Relaxed structures from a DFT study of these cases:
- solid Ga(iPr-guan)2(NMe2); molecular crystal, 4 formula units per primitive cell
- gaseous Ga(iPr-guan)2(NMe2); 4 formula units per primitive cell

They can include metastable forms, forms that only their symmetry keeps from distorting, and reference structures, such as a clean host or a free molecule. Many lattices were held, and may come from another functional.

The crystal (GaC20H46N7), relaxed in rev-vdW-DF2 with the lattice free:
{"group": "P2_1/c", "cell": {"a": 9.207, "b": 15.917, "c": 18.838, "beta": 113.04}, "sites": [["C", "4e", 0.0112, 0.7314, 0.6479], ["C", "4e", 0.0609, 0.5461, 0.2071], ["C", "4e", 0.087, 0.1513, 0.8616], ["C", "4e", 0.1232, 0.5656, 0.795], ["C", "4e", 0.1252, 0.6631, 0.4524], ["C", "4e", 0.156, 0.1055, 0.5991], ["C", "4e", 0.166, 0.0931, 0.7597], ["C", "4e", 0.196, 0.1386, 0.9464], ["C", "4e", 0.2497, 0.5235, 0.6149], ["C", "4e", 0.2604, 0.1888, 0.203], ["C", "4e", 0.2912, 0.0654, 0.6675], ["C", "4e", 0.3118, 0.7171, 0.4001], ["C", "4e", 0.3245, 0.625, 0.0271], ["C", "4e", 0.3642, 0.548, 0.5776], ["C", "4e", 0.3799, 0.1065, 0.4166], ["C", "4e", 0.4024, 0.6924, 0.5402], ["C", "4e", 0.45, 0.0889, 0.6648], ["C", "4e", 0.4583, 0.6765, 0.233], ["C", "4e", 0.483, 0.6618, 0.0327], ["C", "4e", 0.4982, 0.5143, 0.3991], ["Ga", "4e", 0.3935, 0.1902, 0.8239], ["H", "4e", 0.0066, 0.0967, 0.8441], ["H", "4e", 0.0159, 0.0894, 0.2774], ["H", "4e", 0.0289, 0.5518, 0.144], ["H", "4e", 0.0396, 0.0912, 0.5999], ["H", "4e", 0.0459, 0.7166, 0.4255], ["H", "4e", 0.0678, 0.2139, 0.372], ["H", "4e", 0.0842, 0.6085, 0.4131], ["H", "4e", 0.0847, 0.7282, 0.6136], ["H", "4e", 0.0899, 0.7423, 0.7086], ["H", "4e", 0.1147, 0.6483, 0.507], ["H", "4e", 0.1272, 0.1348, 0.9828], ["H", "4e", 0.1289, 0.6314, 0.7792], ["H", "4e", 0.1499, 0.5675, 0.5992], ["H", "4e", 0.1566, 0.0817, 0.5441], ["H", "4e", 0.1579, 0.2279, 0.198], ["H", "4e", 0.1703, 0.1743, 0.6001], ["H", "4e", 0.1827, 0.56, 0.8585], ["H", "4e", 0.1841, 0.5661, 0.2376], ["H", "4e", 0.1892, 0.5266, 0.7693], ["H", "4e", 0.2027, 0.0402, 0.0973], ["H", "4e", 0.2236, 0.6625, 0.989], ["H", "4e", 0.2392, 0.1245, 0.2213], ["H", "4e", 0.2564, 0.6733, 0.3514], ["H", "4e", 0.2592, 0.72, 0.8817], ["H", "4e", 0.2597, 0.1811, 0.144], ["H", "4e", 0.2636, 0.0799, 0.9536], ["H", "4e", 0.2675, 0.1297, 0.4169], ["H", "4e", 0.2789, 0.5037, 0.1607], ["H", "4e", 0.2806, 0.1909, 0.9668], ["H", "4e", 0.3012, 0.5439, 0.5143], ["H", "4e", 0.3096, 0.5603, 0.0043], ["H", "4e", 0.3112, 0.5241, 0.6782], ["H", "4e", 0.3192, 0.6228, 0.0845], ["H", "4e", 0.3511, 0.7067, 0.1912], ["H", "4e", 0.3712, 0.1066, 0.3566], ["H", "4e", 0.3967, 0.0412, 0.4378], ["H", "4e", 0.4169, 0.0009, 0.9273], ["H", "4e", 0.4316, 0.5127, 0.3363], ["H", "4e", 0.4386, 0.7201, 0.4124], ["H", "4e", 0.441, 0.6682, 0.2878], ["H", "4e", 0.4528, 0.5569, 0.7888], ["H", "4e", 0.4535, 0.0701, 0.6092], ["H", "4e", 0.4566, 0.0784, 0.0837], ["H", "4e", 0.4648, 0.6115, 0.2117], ["H", "4e", 0.4689, 0.1573, 0.6728], ["H", "4e", 0.4837, 0.6607, 0.974], ["N", "4e", 0.04, 0.0382, 0.7308], ["N", "4e", 0.1758, 0.154, 0.8119], ["N", "4e", 0.2872, 0.6854, 0.4666], ["N", "4e", 0.2939, 0.0909, 0.7429], ["N", "4e", 0.4042, 0.2264, 0.2555], ["N", "4e", 0.418, 0.6352, 0.5963], ["N", "4e", 0.4889, 0.2473, 0.436]]}

A free molecule (20 C, 1 Ga, 46 H and 7 N atoms), relaxed in rev-vdW-DF2:
74
pbc="F F F"
H 2.298 -0.854 -3.643
H 1.302 -1.735 -4.844
H 2.595 -2.585 -3.948
H -0.456 -3.594 -2.094
H 1.089 -4.281 -2.695
H -0.124 -3.654 -3.848
H -3.176 3.818 1.94
H -4.543 2.788 1.423
H -3.189 3.088 0.3
H -4.287 0.852 3.082
H -3.201 2.032 3.87
H -2.588 0.408 3.449
H 0.874 0.532 3.16
H 2.479 1.321 3.222
H 2.362 -0.456 3.192
H 3.782 -0.519 1.096
H 3.892 1.259 1.1
H 3.208 0.418 -0.32
H 0.658 -2.919 2.038
H 2.269 -2.202 1.816
H 2.086 -3.978 1.885
H 3.389 -4.06 -0.213
H 3.435 -2.29 -0.427
H 2.808 -3.335 -1.727
H -1.944 0.567 -2.51
H -1.454 1.929 -3.552
H -1.179 1.999 -1.78
H 2.235 1.305 -3.401
H 1.375 2.468 -2.376
H 0.953 2.33 -4.106
H -1.698 -2.321 2.715
H -1.249 -2.888 1.082
H -2.912 -3.13 1.681
H -3.708 -1.971 -0.476
H -2.036 -1.593 -0.988
H -3.232 -0.279 -0.785
H -1.049 3.174 3.087
H 0.011 4.563 2.74
H 0.694 2.915 2.815
H 0.633 3.759 -0.87
H 1.663 3.084 0.426
H 1.125 4.794 0.494
H 0.883 -4 -0.246
H 0.117 -0.005 -3.697
H -3.338 -0.727 1.644
H -1.238 4.009 0.696
C 0.761 -1.391 -1.649
C -1.653 1.224 1.228
N 0.881 -2.152 -2.801
N -2.801 1.714 1.827
N 1.921 0.524 1.337
N 0.71 -1.892 -0.412
N 0.626 -0.046 -1.668
N -1.375 -0.108 1.224
N -0.725 1.95 0.617
C 1.809 -1.809 -3.864
C 0.328 -3.49 -2.854
C -3.449 2.918 1.353
C -3.246 1.221 3.118
C 1.906 0.476 2.777
C 3.246 0.411 0.782
C 1.623 -3.045 1.528
C 2.849 -3.199 -0.638
C -1.178 1.342 -2.662
C 1.252 1.762 -3.21
C -2.055 -2.438 1.679
C -2.886 -1.243 -0.38
C -0.179 3.504 2.499
C 0.83 3.772 0.212
C 1.458 -3.083 0.006
C 0.202 0.704 -2.855
C -2.459 -1.092 1.085
C -0.41 3.334 0.991
Ga 0.4 0.096 0.327
